Relaxed structures: Pm-3m RuAl(100) on Fm-3m SrO(100)

8 cells of RuAl(100) on 5 of SrO(100), with [01-1] along [01-3]; the film is strained by −3.4% and −3.4% in the plane and +3.7% along its normal. The learned potential PET-MAD placed the film on the substrate, for up to three pairs of terminations. DFT then relaxed up to 6 Å on each side of the interface, with the rest of the substrate held and the rest of the film rigid, and the same atoms of each slab alone.

The interface (32 Al, 35 O, 32 Ru and 35 Sr atoms), relaxed in r2SCAN+rVV10:
134
Lattice="3.6408 7.2816 0 -7.2816 3.6408 0 0 0 43.2" pbc="T T F"
Sr 0 0 7.388
Sr -3.641 3.641 7.388
Sr 0 3.641 7.388
Sr -3.641 7.282 7.388
Sr 0 7.282 7.388
O -1.821 1.816 7.459
O -5.462 5.457 7.459
O -1.822 5.457 7.459
O 1.819 5.457 7.459
O -1.822 9.098 7.459
O -0.001 0.001 9.939
Sr -1.82 1.822 9.938
O -3.642 3.642 9.939
O -0.001 3.642 9.939
Sr -5.461 5.463 9.938
Sr -1.82 5.463 9.938
Sr 1.821 5.463 9.938
O -3.642 7.283 9.939
O -0.001 7.283 9.939
Sr -1.82 9.104 9.938
Sr 0 0 12.519
O -1.82 1.82 12.519
Sr -3.641 3.641 12.519
Sr 0 3.641 12.519
O -5.461 5.461 12.519
O -1.82 5.461 12.519
O 1.82 5.461 12.519
Sr -3.641 7.282 12.519
Sr 0 7.282 12.519
O -1.82 9.102 12.519
O 0 0 15.094
Sr -1.82 1.82 15.094
O -3.641 3.641 15.094
O 0 3.641 15.094
Sr -5.461 5.461 15.094
Sr -1.82 5.461 15.094
Sr 1.82 5.461 15.094
O -3.641 7.282 15.094
O 0 7.282 15.094
Sr -1.82 9.102 15.094
Sr 0 0 17.668
O -1.82 1.82 17.668
Sr -3.641 3.641 17.668
Sr 0 3.641 17.668
O -5.461 5.461 17.668
O -1.82 5.461 17.668
O 1.82 5.461 17.668
Sr -3.641 7.282 17.668
Sr 0 7.282 17.668
O -1.82 9.102 17.668
O -0.01 0.02 20.233
O 0.001 3.641 20.234
O -3.62 3.652 20.233
O -3.66 7.271 20.231
O 0.013 7.262 20.232
Sr -1.819 9.103 20.176
Sr -1.81 1.813 20.253
Sr -5.453 5.47 20.253
Sr -1.828 5.452 20.252
Sr 1.813 5.47 20.252
O -1.817 9.099 22.547
Sr -7.214 3.645 22.793
Sr -3.633 3.575 22.795
Sr 0.001 3.643 22.808
Sr -3.645 7.346 22.788
Sr -0.063 7.275 22.79
O -1.71 1.783 22.859
O -1.858 5.354 22.86
O 1.713 5.501 22.859
O -5.422 5.572 22.858
Ru -5.374 6.062 25.047
Ru -1.218 1.743 25.051
Ru -1.903 4.867 25.055
Ru 1.226 5.554 25.053
Ru -4.714 3.5 25.478
Ru -2.578 7.457 25.463
Ru -0.164 8.367 25.46
Ru -3.489 9.87 25.482
Al 0.001 3.652 26.401
Al -2.639 2.883 26.749
Al -0.77 6.297 26.746
Al -6.521 4.659 26.754
Al -3.635 5.478 26.77
Al 1.811 7.299 26.77
Al -4.643 8.053 26.752
Al -1.819 9.106 27.118
Ru -0.931 1.89 28.286
Ru -4.55 3.704 28.325
Ru -1.762 4.58 28.279
Ru 0.926 5.416 28.278
Ru -5.517 6.362 28.286
Ru -2.735 7.241 28.335
Ru 0.051 8.201 28.334
Ru -3.694 10.026 28.326
Al -2.739 2.763 29.863
Al 0 3.653 29.891
Al -6.391 4.555 29.863
Al -3.641 5.47 29.866
Al -0.892 6.387 29.863
Al 1.82 7.291 29.866
Al -4.548 8.186 29.863
Al -1.822 9.114 29.863
Ru -0.911 1.831 31.395
Ru -4.552 3.652 31.395
Ru -1.822 4.562 31.395
Ru 0.909 5.472 31.395
Ru -5.462 6.382 31.395
Ru -2.732 7.293 31.395
Ru -0.001 8.203 31.395
Ru -3.642 10.023 31.395
Al -2.732 2.742 32.903
Al -0.001 3.652 32.903
Al -6.373 4.563 32.903
Al -3.642 5.473 32.903
Al -0.911 6.383 32.903
Al 1.819 7.293 32.903
Al -4.552 8.203 32.903
Al -1.822 9.114 32.903
Ru -0.912 1.832 34.456
Ru -4.553 3.652 34.456
Ru -1.822 4.562 34.456
Ru 0.909 5.472 34.456
Ru -5.463 6.383 34.456
Ru -2.732 7.293 34.456
Ru -0.002 8.203 34.456
Ru -3.642 10.023 34.456
Al -2.732 2.745 35.818
Al -0.002 3.655 35.818
Al -6.373 4.565 35.818
Al -3.642 5.475 35.818
Al -0.912 6.386 35.818
Al 1.819 7.296 35.818
Al -4.553 8.206 35.818
Al -1.822 9.116 35.818

The strained slab of Pm-3m RuAl(100) alone (32 Al and 32 Ru atoms), relaxed in r2SCAN+rVV10:
64
Lattice="3.6408 7.2816 0 -7.2816 3.6408 0 0 0 24" pbc="T T F"
Ru -0.703 1.726 6.732
Ru -4.347 3.545 6.734
Ru -2.029 4.666 6.733
Ru 1.115 5.368 6.734
Ru -5.671 6.488 6.731
Ru -2.525 7.186 6.732
Ru -0.21 8.306 6.732
Ru -3.848 10.128 6.733
Al -2.639 2.694 8.243
Al -0.094 3.697 8.245
Al -6.28 4.516 8.245
Al -3.735 5.517 8.244
Al -0.82 6.336 8.246
Al 1.727 7.338 8.244
Al -4.46 8.156 8.244
Al -1.914 9.157 8.245
Ru -0.877 1.813 9.75
Ru -4.517 3.633 9.75
Ru -1.857 4.578 9.75
Ru 0.944 5.454 9.75
Ru -5.498 6.399 9.751
Ru -2.698 7.274 9.75
Ru -0.036 8.219 9.75
Ru -3.677 10.04 9.75
Al -2.716 2.732 11.295
Al -0.019 3.659 11.295
Al -6.357 4.553 11.295
Al -3.66 5.479 11.295
Al -0.896 6.373 11.295
Al 1.802 7.3 11.295
Al -4.536 8.193 11.295
Al -1.839 9.12 11.295
Ru -0.912 1.83 12.821
Ru -4.553 3.65 12.821
Ru -1.823 4.56 12.821
Ru 0.908 5.471 12.821
Ru -5.463 6.381 12.821
Ru -2.733 7.291 12.821
Ru -0.002 8.201 12.821
Ru -3.643 10.022 12.821
Al -2.733 2.741 14.329
Al -0.002 3.651 14.329
Al -6.374 4.561 14.329
Al -3.643 5.471 14.329
Al -0.913 6.382 14.329
Al 1.818 7.292 14.329
Al -4.553 8.202 14.329
Al -1.823 9.112 14.329
Ru -0.913 1.83 15.882
Ru -4.554 3.65 15.882
Ru -1.823 4.561 15.882
Ru 0.908 5.471 15.882
Ru -5.464 6.381 15.882
Ru -2.733 7.291 15.882
Ru -0.003 8.201 15.882
Ru -3.643 10.022 15.882
Al -2.733 2.743 17.244
Al -0.003 3.654 17.244
Al -6.374 4.564 17.244
Al -3.644 5.474 17.244
Al -0.913 6.384 17.244
Al 1.818 7.294 17.244
Al -4.554 8.204 17.244
Al -1.823 9.115 17.244

The interface (32 Al, 35 O, 32 Ru and 35 Sr atoms), relaxed in r2SCAN+rVV10:
134
Lattice="3.6408 7.2816 0 -7.2816 3.6408 0 0 0 43.2" pbc="T T F"
Sr 0 0 7.331
Sr -3.641 3.641 7.331
Sr 0 3.641 7.331
Sr -3.641 7.282 7.331
Sr 0 7.282 7.331
O -1.821 1.816 7.402
O -5.462 5.457 7.402
O -1.822 5.457 7.402
O 1.819 5.457 7.402
O -1.822 9.098 7.402
O -0.001 0.001 9.883
Sr -1.82 1.822 9.881
O -3.642 3.642 9.883
O -0.001 3.642 9.883
Sr -5.461 5.463 9.881
Sr -1.82 5.463 9.881
Sr 1.821 5.463 9.881
O -3.642 7.283 9.883
O -0.001 7.283 9.883
Sr -1.82 9.104 9.881
Sr 0 0 12.463
O -1.82 1.82 12.463
Sr -3.641 3.641 12.463
Sr 0 3.641 12.463
O -5.461 5.461 12.463
O -1.82 5.461 12.463
O 1.82 5.461 12.463
Sr -3.641 7.282 12.463
Sr 0 7.282 12.463
O -1.82 9.102 12.463
O 0 0 15.037
Sr -1.82 1.82 15.037
O -3.641 3.641 15.037
O 0 3.641 15.037
Sr -5.461 5.461 15.037
Sr -1.82 5.461 15.037
Sr 1.82 5.461 15.037
O -3.641 7.282 15.037
O 0 7.282 15.037
Sr -1.82 9.102 15.037
Sr 0 0 17.611
O -1.82 1.82 17.611
Sr -3.641 3.641 17.611
Sr 0 3.641 17.611
O -5.461 5.461 17.611
O -1.82 5.461 17.611
O 1.82 5.461 17.611
Sr -3.641 7.282 17.611
Sr 0 7.282 17.611
O -1.82 9.102 17.611
Sr -1.818 9.102 20.082
O -0.017 0.028 20.198
Sr -1.806 1.808 20.197
O 0.002 3.641 20.164
O -3.611 3.659 20.198
Sr -1.831 5.448 20.197
Sr -5.447 5.474 20.196
Sr 1.809 5.474 20.196
O -3.667 7.263 20.198
O 0.02 7.253 20.198
O -1.817 9.102 22.402
Sr 0.005 3.641 22.728
Sr -3.671 3.541 22.751
Sr -7.178 3.606 22.751
Sr -0.097 7.315 22.752
Sr -3.603 7.382 22.751
O -1.636 1.744 22.945
O -1.893 5.281 22.945
O 1.645 5.539 22.945
O -5.379 5.641 22.945
Al -1.232 1.787 24.936
Al -1.849 4.878 24.936
Al 1.244 5.495 24.935
Al -5.422 6.043 24.935
Al -4.631 3.559 25.617
Al -2.636 7.362 25.616
Al -0.074 8.278 25.616
Al -3.552 9.925 25.616
Ru 0.007 3.64 26.01
Ru -3.634 5.461 26.628
Ru 1.827 7.281 26.628
Ru -2.635 2.819 26.696
Ru -6.453 4.639 26.695
Ru -0.814 6.282 26.694
Ru -4.633 8.102 26.694
Ru -1.813 9.101 27.023
Al -0.921 1.835 28.248
Al -1.798 4.569 28.248
Al 0.936 5.445 28.248
Al -5.469 6.352 28.248
Al -4.527 3.714 28.324
Al -2.74 7.207 28.324
Al 0.081 8.175 28.324
Al -3.707 10.028 28.324
Ru -2.706 2.745 29.825
Ru 0.008 3.64 29.823
Ru -6.379 4.568 29.825
Ru -0.887 6.353 29.825
Ru -4.561 8.176 29.825
Ru -3.633 5.46 29.856
Ru 1.828 7.281 29.856
Ru -1.813 9.101 29.863
Al -0.903 1.819 31.371
Al -4.544 3.64 31.371
Al -1.813 4.55 31.371
Al 0.918 5.46 31.371
Al -5.454 6.37 31.371
Al -2.723 7.281 31.371
Al 0.008 8.191 31.371
Al -3.633 10.011 31.371
Ru -2.722 2.73 32.899
Ru 0.009 3.64 32.899
Ru -6.363 4.55 32.899
Ru -3.632 5.46 32.899
Ru -0.902 6.371 32.899
Ru 1.829 7.281 32.899
Ru -4.542 8.191 32.899
Ru -1.812 9.101 32.899
Al -0.901 1.82 34.423
Al -4.542 3.641 34.423
Al -1.812 4.551 34.423
Al 0.919 5.461 34.423
Al -5.452 6.371 34.423
Al -2.722 7.282 34.423
Al 0.009 8.192 34.423
Al -3.632 10.012 34.423
Ru -2.722 2.731 35.902
Ru 0.009 3.641 35.902
Ru -6.362 4.551 35.902
Ru -3.632 5.461 35.902
Ru -0.901 6.371 35.902
Ru 1.829 7.282 35.902
Ru -4.542 8.192 35.902
Ru -1.811 9.102 35.902

The strained slab of Pm-3m RuAl(100) alone (32 Al and 32 Ru atoms), relaxed in r2SCAN+rVV10:
64
Lattice="3.6408 7.2816 0 -7.2816 3.6408 0 0 0 24" pbc="T T F"
Al -0.896 1.821 6.757
Al -4.537 3.641 6.757
Al -1.806 4.551 6.757
Al 0.924 5.461 6.757
Al -5.447 6.372 6.757
Al -2.716 7.282 6.757
Al 0.014 8.192 6.757
Al -3.627 10.012 6.757
Ru -2.716 2.731 8.055
Ru 0.014 3.641 8.055
Ru -6.357 4.551 8.055
Ru -3.627 5.461 8.055
Ru -0.896 6.372 8.055
Ru 1.835 7.282 8.055
Ru -4.537 8.192 8.055
Ru -1.806 9.102 8.055
Al -0.896 1.821 9.63
Al -4.537 3.641 9.63
Al -1.806 4.551 9.63
Al 0.924 5.461 9.63
Al -5.447 6.372 9.63
Al -2.716 7.282 9.63
Al 0.014 8.192 9.63
Al -3.627 10.012 9.63
Ru -2.716 2.731 11.178
Ru 0.014 3.641 11.178
Ru -6.357 4.551 11.178
Ru -3.627 5.461 11.178
Ru -0.896 6.371 11.178
Ru 1.835 7.282 11.178
Ru -4.537 8.192 11.178
Ru -1.806 9.102 11.178
Al -0.896 1.82 12.708
Al -4.537 3.641 12.708
Al -1.806 4.551 12.708
Al 0.924 5.461 12.708
Al -5.447 6.371 12.708
Al -2.717 7.282 12.708
Al 0.014 8.192 12.708
Al -3.627 10.012 12.708
Ru -2.716 2.731 14.236
Ru 0.015 3.641 14.236
Ru -6.356 4.551 14.236
Ru -3.626 5.462 14.236
Ru -0.895 6.372 14.236
Ru 1.836 7.282 14.236
Ru -4.536 8.192 14.236
Ru -1.805 9.102 14.236
Al -0.895 1.821 15.76
Al -4.536 3.642 15.76
Al -1.805 4.552 15.76
Al 0.926 5.462 15.76
Al -5.446 6.372 15.76
Al -2.715 7.283 15.76
Al 0.015 8.193 15.76
Al -3.625 10.013 15.76
Ru -2.715 2.732 17.239
Ru 0.016 3.642 17.239
Ru -6.356 4.552 17.239
Ru -3.625 5.462 17.239
Ru -0.895 6.372 17.239
Ru 1.836 7.283 17.239
Ru -4.535 8.193 17.239
Ru -1.805 9.103 17.239
